Relaxed structures from a DFT study of an O vacancy near the interface of Al2O3 on 4H-SiC(0001)

They can include metastable forms and reference structures, such as a clean host or a free molecule. Learned potentials proposed many of the starting structures, and made any amorphous part.

A periodic cell (Al100C150H8O161Si150, charge +1, net moment 1 μB), relaxed in HSE06:
569
Lattice="10.6706 11.0892 0 -11.5242 11.0892 0 0.2194 0.2714 24.2736" pbc="T T T"
C -3.353 11.885 0.113
C 7.741 11.886 0.126
C -0.782 3.081 0.225
C -3.794 3.744 0.211
C 4.267 4.442 0.202
C -4.6 6.658 0.19
C -2.402 8.907 0.239
C -5.502 9.63 0.169
C 5.577 9.633 0.197
C -1.205 14.175 0.217
C -4.219 14.836 0.215
C 3.852 15.534 0.179
C -5.048 17.745 0.234
C 0.001 19.305 0.2
C 0.042 0.092 0.299
C -7.667 7.521 0.259
C 3.418 7.519 0.304
C 0.444 8.2 0.278
C -8.515 10.486 0.263
C 2.575 10.485 0.311
C -0.376 11.19 0.344
C -6.356 12.607 0.328
C 4.736 12.606 0.327
C -2.857 20.003 0.251
C 2.196 2.341 0.387
C 1.282 5.232 0.393
C -1.642 5.974 0.432
C 1.786 13.434 0.385
C 0.854 16.331 0.36
C -2.074 17.07 0.429
Si -6.356 6.198 0.75
Si -2.502 2.518 0.794
Si 4.732 6.193 0.782
Si -4.2 8.399 0.778
Si 6.885 8.4 0.801
Si -5.043 11.356 0.806
Si 6.049 11.356 0.815
Si -2.924 13.611 0.791
Si 5.17 14.36 0.847
Si 0.445 1.837 0.897
Si -3.374 5.446 0.897
Si 1.708 7.004 0.914
Si -7.177 9.214 0.887
Si 3.916 9.211 0.924
Si -10.23 9.902 0.883
Si 0.869 9.905 0.928
Si -2.106 10.682 0.863
Si 8.988 10.678 0.864
Si 0.028 12.944 0.902
Si -5.925 14.359 0.852
Si -3.802 16.538 0.91
Si 1.271 18.112 0.855
Si 2.627 4.051 1.027
Si -1.192 7.69 1.015
Si -8.042 12.162 0.986
Si 3.056 12.168 1.007
Si 2.202 15.154 1.005
Si -1.619 18.792 0.984
Si -0.401 4.734 1.062
Si -0.826 15.833 1.052
C -2.509 2.517 2.725
C -6.367 6.228 2.693
C 4.728 6.224 2.72
C -4.196 8.436 2.703
C 6.896 8.435 2.723
C -5.062 11.383 2.727
C 6.032 11.383 2.734
C -2.932 13.608 2.727
C 0.478 1.799 2.787
C -3.377 5.468 2.784
C 1.745 6.96 2.805
C -7.213 9.207 2.767
C 3.882 9.204 2.796
C -10.191 9.925 2.777
C 0.906 9.923 2.806
C -2.089 10.661 2.761
C 9.01 10.663 2.762
C -8.062 12.146 2.831
C 3.036 12.148 2.845
C 0.055 12.897 2.792
C -5.928 14.357 2.759
C 5.164 14.356 2.752
C -3.801 16.557 2.797
C 1.316 18.059 2.767
C -1.652 18.795 2.843
C 2.609 4.022 2.867
C -0.39 4.735 2.891
C -1.228 7.701 2.859
C 2.18 15.118 2.85
C -0.815 15.831 2.886
Si -5.92 7.948 3.348
Si -1.24 1.296 3.395
Si -2.114 4.228 3.427
Si -5.094 4.995 3.378
Si 3.044 5.753 3.433
Si -2.953 7.199 3.405
Si 5.179 7.945 3.372
Si -8.917 8.691 3.407
Si 2.181 8.688 3.429
Si -0.811 9.439 3.427
Si -3.793 10.158 3.379
Si 7.306 10.157 3.384
Si -6.761 10.909 3.413
Si 4.335 10.909 3.426
Si -9.777 11.643 3.422
Si 1.319 11.65 3.432
Si -1.666 12.39 3.398
Si -4.64 13.113 3.37
Si 6.454 13.114 3.365
Si -7.617 13.873 3.442
Si 3.472 13.88 3.438
Si -2.536 15.321 3.436
Si -5.513 16.083 3.398
Si 2.611 16.853 3.408
Si -3.372 18.29 3.413
Si -1.233 20.527 3.419
Si 0.901 3.504 3.467
Si 0.051 6.47 3.47
Si 0.473 14.604 3.467
Si -0.374 17.569 3.459
C -1.237 1.294 5.294
C 0.906 3.501 5.338
C -2.103 4.237 5.311
C 3.04 5.734 5.32
C 0.048 6.464 5.34
C -2.955 7.205 5.294
C -5.929 7.945 5.263
C 5.168 7.943 5.284
C -8.914 8.684 5.306
C 2.18 8.682 5.317
C -0.81 9.434 5.31
C -3.798 10.156 5.282
C 7.3 10.156 5.285
C -6.778 10.901 5.303
C 4.315 10.9 5.313
C -9.773 11.64 5.311
C 1.32 11.641 5.314
C -1.667 12.384 5.301
C -4.651 13.111 5.282
C 6.442 13.113 5.274
C -7.627 13.859 5.323
C 3.457 13.862 5.318
C 0.471 14.596 5.341
C -2.528 15.329 5.325
C -5.513 16.081 5.299
C 5.575 16.081 5.275
C 2.605 16.83 5.303
C -0.378 17.56 5.338
C -3.375 18.294 5.308
C -1.234 20.523 5.308
Si 0.47 1.776 5.937
Si 2.617 4.003 5.939
Si -0.387 4.73 5.931
Si -3.388 5.478 5.902
Si 4.744 6.224 5.938
Si 1.759 6.956 5.942
Si -1.246 7.704 5.914
Si -4.233 8.438 5.917
Si 6.87 8.437 5.927
Si -7.203 9.175 5.925
Si 3.89 9.172 5.934
Si 0.899 9.915 5.931
Si -2.098 10.658 5.922
Si 9.003 10.657 5.92
Si -5.074 11.385 5.923
Si 6.023 11.387 5.916
Si -8.062 12.131 5.93
Si 3.029 12.132 5.929
Si 0.041 12.868 5.941
Si -2.957 13.606 5.935
Si 8.143 13.602 5.916
Si -5.918 14.353 5.928
Si 5.167 14.353 5.905
Si 2.179 15.101 5.937
Si -0.816 15.831 5.949
Si -3.805 16.57 5.936
Si 4.308 17.317 5.915
Si 1.329 18.052 5.947
Si -1.668 18.796 5.934
Si 0.474 21.002 5.933
C 0.471 1.775 7.823
C 2.616 3.996 7.823
C -0.385 4.726 7.811
C -3.384 5.476 7.777
C 4.739 6.22 7.831
C 1.755 6.943 7.823
C -1.245 7.699 7.786
C -4.235 8.434 7.81
C 6.862 8.437 7.818
C -7.207 9.173 7.827
C 3.877 9.168 7.835
C 0.898 9.9 7.813
C -2.099 10.65 7.811
C 8.999 10.657 7.807
C -5.084 11.376 7.815
C 6.008 11.381 7.803
C -8.065 12.129 7.814
C 3.021 12.125 7.814
C 0.044 12.858 7.824
C -2.963 13.603 7.827
C 8.137 13.599 7.803
C -5.918 14.352 7.816
C 5.16 14.351 7.786
C 2.173 15.092 7.822
C -0.818 15.826 7.831
C -3.8 16.574 7.821
C 4.304 17.313 7.804
C 1.325 18.04 7.834
C -1.67 18.796 7.814
C 0.475 20.992 7.817
Si -0.826 2.999 8.425
Si 1.33 5.215 8.435
Si -1.677 5.973 8.387
Si -4.658 6.705 8.429
Si 0.464 8.169 8.418
Si -2.527 8.92 8.433
Si -0.384 11.124 8.437
Si -3.39 11.87 8.448
Si 7.704 11.873 8.434
Si -6.352 12.625 8.435
Si 4.733 12.624 8.415
Si -9.339 13.362 8.445
Si 1.754 13.365 8.447
Si -1.249 14.09 8.433
Si 6.86 14.847 8.409
Si 3.883 15.585 8.428
Si -0.809 22.219 8.434
Si 3.453 7.441 8.466
Si 8.568 8.934 8.45
Si -5.504 9.655 8.491
Si 5.585 9.659 8.466
Si -8.492 10.406 8.453
Si 2.594 10.405 8.459
Si -4.224 14.864 8.477
Si -7.196 15.576 8.453
Si 0.889 16.316 8.467
Si -2.095 17.077 8.457
Si -5.075 17.8 8.467
Si 3.028 18.544 8.465
Si 0.037 19.266 8.456
C -1.674 5.969 10.247
C -0.846 2.995 10.326
C 1.327 5.193 10.339
C -4.654 6.685 10.305
C 0.466 8.141 10.298
C -2.517 8.906 10.322
C 8.559 8.95 10.332
C -0.377 11.096 10.326
C -3.402 11.851 10.347
C 7.677 11.873 10.335
C -6.355 12.627 10.304
C 4.723 12.631 10.286
C -1.257 14.068 10.305
C 6.852 14.851 10.299
C -7.196 15.567 10.349
C 3.878 15.577 10.32
C -2.08 17.095 10.331
C 0.043 19.256 10.349
C -0.809 22.213 10.317
C 3.428 7.429 10.389
C -5.497 9.634 10.429
C 5.562 9.653 10.377
C -8.495 10.416 10.35
C 2.581 10.407 10.376
C -9.34 13.372 10.354
C 1.758 13.369 10.358
C -4.218 14.88 10.399
C 0.881 16.3 10.377
C -5.079 17.801 10.351
C 3.02 18.543 10.37
Si 0.463 1.763 10.896
Si -0.412 4.737 10.854
Si -3.363 5.481 10.911
Si 1.712 6.906 10.932
Si -1.243 7.665 10.884
Si -2.1 10.625 10.909
Si 8.989 10.671 10.924
Si -8.052 12.143 10.936
Si 0.038 12.842 10.892
Si -2.966 13.585 10.884
Si 8.092 13.597 10.866
Si 5.157 14.347 10.899
Si 2.179 15.099 10.948
Si -0.859 15.807 10.949
Si 4.319 17.303 10.933
Si 0.47 20.975 10.944
Si 2.633 3.996 10.957
Si 4.755 6.205 10.958
Si -4.195 8.363 11.028
Si 6.861 8.428 11.012
Si -7.229 9.178 11.01
Si 3.856 9.158 10.965
Si 0.879 9.842 10.958
Si -5.119 11.385 10.998
Si 5.959 11.388 10.965
Si 3.039 12.149 10.953
Si -5.919 14.334 10.985
Si 1.314 18.018 10.978
Si -1.678 18.823 10.976
Si -3.756 16.643 11.05
H 0.459 1.754 12.376
H 0.073 12.779 12.364
H 4.315 17.273 12.425
O -0.503 4.851 12.477
O -3.17 5.475 12.539
H 4.698 6.181 12.456
O -3.051 13.498 12.54
O 7.967 13.625 12.536
O -0.998 15.686 12.528
O 2.792 4.035 12.63
O 1.613 6.834 12.641
O -1.183 7.636 12.575
O -4.016 8.091 12.594
O 6.892 8.326 12.612
O 3.71 9.239 12.632
O 0.831 9.53 12.603
O -1.993 10.614 12.551
O 9.076 10.821 12.555
O -5.313 11.52 12.64
O 5.735 11.453 12.597
O -7.959 12.226 12.598
O 3.186 12.226 12.631
O -5.953 14.209 12.646
O 5.14 14.287 12.569
O 2.337 15.142 12.627
O 1.406 17.989 12.642
O -1.783 19.034 12.624
O 0.44 20.802 12.585
O -7.373 9.327 12.659
O -3.574 16.869 12.658
Al 4.23 10.853 13.426
Al -2.009 4.229 13.501
Al -3.399 18.551 13.545
Al -2.919 7.132 13.64
Al -0.893 9.276 13.638
Al -6.852 10.964 13.57
Al -4.593 13.346 13.644
Al 3.534 14.044 13.577
Al -0.049 6.212 13.713
Al 2.048 8.465 13.671
Al 9.142 12.269 13.748
Al 6.404 13.473 13.745
Al -7.755 13.83 13.67
Al -2.158 15.021 13.665
Al 1.562 19.682 13.682
Al -1.349 20.623 13.704
Al -1.884 11.98 13.78
Al 2.131 16.62 13.912
Al 2.716 5.385 14.005
O -0.882 2.848 14.139
O -1.135 13.56 14.106
O -0.514 10.918 14.383
O 10.528 11.285 14.368
O -1.623 5.787 14.45
O -3.777 14.781 14.531
O -3.457 3.809 14.594
O 1.079 4.929 14.59
O -2.303 8.684 14.585
O 2.559 10.138 14.566
O -8.399 10.343 14.622
O -3.508 12.019 14.574
O 7.509 12.171 14.577
O -6.566 12.778 14.616
O 4.691 13.119 14.637
O -2.844 20.082 14.606
O 2.937 7.093 14.711
O 0.383 8.058 14.666
O -9.503 13.128 14.666
O 3.506 15.559 14.723
O 2.455 18.284 14.723
O 3.912 4.265 14.796
O 1.649 12.947 14.793
O 0.016 19.914 14.771
Al 0.646 3.183 14.949
Al 1.129 11.265 14.934
Al -9.965 11.354 14.871
O 0.854 15.753 14.938
Al 0.288 14.033 15.011
O -5.876 10.35 15.144
O 5.048 10.557 15.095
O -1.715 16.113 15.073
O -3.792 6.789 15.239
O -3.765 17.897 15.234
Al 6.655 11.197 15.73
Al -3.522 16.166 15.706
Al -3.427 5.139 15.758
Al -4.363 11.103 15.765
Al 3.698 9.675 16.017
Al -0.295 16.616 16.012
Al -7.266 9.646 16.066
Al -2.991 8.237 16.163
Al 4.304 12.487 16.227
Al -3.362 19.514 16.204
Al -6.693 12.465 16.328
Al -6.889 15.508 16.429
Al 3.987 15.517 16.414
Al 3.003 7.108 16.537
Al 0.355 8.098 16.532
Al 2.392 18.314 16.482
O 0.048 2.727 16.625
O -10.431 10.955 16.586
O 0.594 10.986 16.62
O -0.53 13.653 16.596
O 0.531 18.042 16.606
Al -0.044 19.767 16.577
O 2.112 8.876 16.712
O -5.084 15.408 16.714
O 4.473 8.266 16.837
O -8.818 8.969 16.796
O -3.599 9.934 16.848
O 5.796 15.482 16.784
O -6.614 8.037 16.881
O 7.324 10.05 16.869
O -5.006 12.449 16.857
O 5.964 12.485 16.871
O -1.396 7.903 17.047
O 3.37 11.171 16.951
O -2.123 5.061 17.069
O 1.238 6.643 17.09
O -7.525 11.124 17.073
O 3.646 13.893 17.14
O -1.81 19.642 17.136
O 3.914 5.774 17.154
O -7.286 13.887 17.202
O -2.521 16.28 17.311
O 2.83 16.673 17.255
Al 0.345 1.21 17.638
Al -0.088 12.318 17.639
Al -1.086 3.67 17.691
O -3.812 7.41 17.696
Al -4.623 14.003 17.739
Al 6.427 14.012 17.719
O -0.008 15.868 17.685
O -4.263 18.59 17.683
Al -9.147 10.543 17.843
Al 1.834 10.458 17.781
Al -1.446 14.787 17.761
O 8.139 13.772 18.082
Al -2.277 6.535 18.153
Al -5.468 7.757 18.204
Al 5.574 7.791 18.164
O -2.931 13.834 18.164
Al -2.885 17.662 18.349
O -9.551 12.282 18.398
O -1.326 11.336 18.515
O 9.755 11.31 18.497
O 1.479 12.282 18.487
Al 1.515 16.314 18.453
Al 0.71 5.972 18.602
Al -3.863 10.194 18.637
Al 2.931 13.248 18.621
O 0.182 20.254 18.59
O 0.498 9.082 18.659
Al 7.079 10.341 18.66
Al -8.119 13.294 18.666
O -5.459 9.451 18.916
O 5.539 9.491 18.938
Al -1.603 20.277 18.941
O -0.331 2.619 19.109
Al -1.051 9.703 19.142
O -0.754 13.682 19.141
O 2.046 14.716 19.241
O -0.842 6.52 19.252
O -8.339 10.038 19.322
O 2.653 10.019 19.26
O -3.916 11.762 19.427
Al -2.343 12.611 19.395
Al 8.766 12.563 19.363
O -5.342 14.595 19.393
O 5.753 14.56 19.357
O -1.715 18.43 19.417
O 2.647 3.467 19.53
O -5.767 6.461 19.511
O -2.697 9.173 19.522
O 6.97 11.957 19.494
O -6.794 12.294 19.54
O 4.209 12.257 19.485
O -2.979 5.624 19.605
O 5.374 6.551 19.564
O 8.219 9.413 19.584
Al 4.265 10.416 19.723
Al -6.709 10.477 19.676
O -3.39 16.67 19.74
O 1.293 17.591 19.694
Al 1.391 19.584 19.817
Al -4.599 5.161 19.89
O 1.693 6.685 19.876
Al 1.786 8.538 19.913
Al -5.049 16.28 19.944
Al 1.125 2.92 20.091
Al 0.67 13.973 20.108
Al 5.515 13.136 20.449
O -7.682 8.179 20.601
O 3.436 8.317 20.65
Al -5.752 13.324 20.591
Al -1.639 6.153 20.86
O -0.895 9.971 20.928
Al -2.102 17.445 20.905
O -1.306 20.842 20.974
Al -6.663 6.922 21.067
Al 4.405 6.985 21.063
O -10.056 12.491 21.08
O 1.115 12.535 21.115
O 0.652 4.255 21.174
O 9.186 12.312 21.174
O -1.889 12.431 21.225
O 0.247 15.31 21.166
Al -2.5 9.177 21.405
Al 8.52 9.23 21.387
Al 1.068 16.953 21.429
Al 1.521 5.858 21.496
O -6.545 10.339 21.451
O 4.491 10.429 21.498
Al 10.716 11.413 21.5
O 0.964 20.2 21.512
O -2.748 7.381 21.594
O 1.337 9.132 21.594
Al -0.364 11.546 21.586
O 4 13.68 21.603
O 2.994 16.601 21.621
O -4.595 5.17 21.735
O 3.412 5.582 21.671
O -7.136 13.711 21.702
O -0.514 17.971 21.73
O -3.27 18.538 21.688
O -0.122 6.864 21.786
O -5.32 7.889 21.835
O -4.354 13.444 21.785
O 6.766 13.429 21.796
O -5.064 16.271 21.783
O 5.706 7.931 21.908
O -3.762 10.349 21.925
O -1.862 4.653 21.98
Al -8.045 9.366 22.035
O 7.267 10.399 21.954
O -2.282 15.819 22.003
Al 3.011 9.394 22.131
Al -8.606 12.584 22.151
Al 2.609 12.57 22.161
Al -3.271 12.059 22.358
Al 7.843 12.058 22.378
Al -3.459 3.954 22.517
Al -4.146 6.799 22.518
Al -5.301 9.603 22.474
Al 5.755 9.65 22.503
Al -3.864 15.082 22.519
Al -0.436 19.666 22.512
Al 3.51 15.189 22.622
Al -4.647 17.914 22.573
Al 3.883 4.14 22.652
Al -0.255 4.211 22.733
Al 0.053 8.455 22.657
Al -0.691 15.332 22.722
O -8.347 11.002 23.036
O -7.541 8.076 23.121
O -1.686 9.095 23.106
O 2.729 11.003 23.091
O -2.178 20.246 23.126
O 2.55 2.868 23.208
O 3.48 8.077 23.175
O -11.18 11.441 23.16
O -0.073 11.445 23.213
O 2.201 13.932 23.21
O 0.792 16.371 23.219
O 1.22 5.28 23.252
H -6.172 12.876 23.511
H 4.93 12.869 23.506
H -1.364 6.298 23.616
H -1.806 17.388 23.615
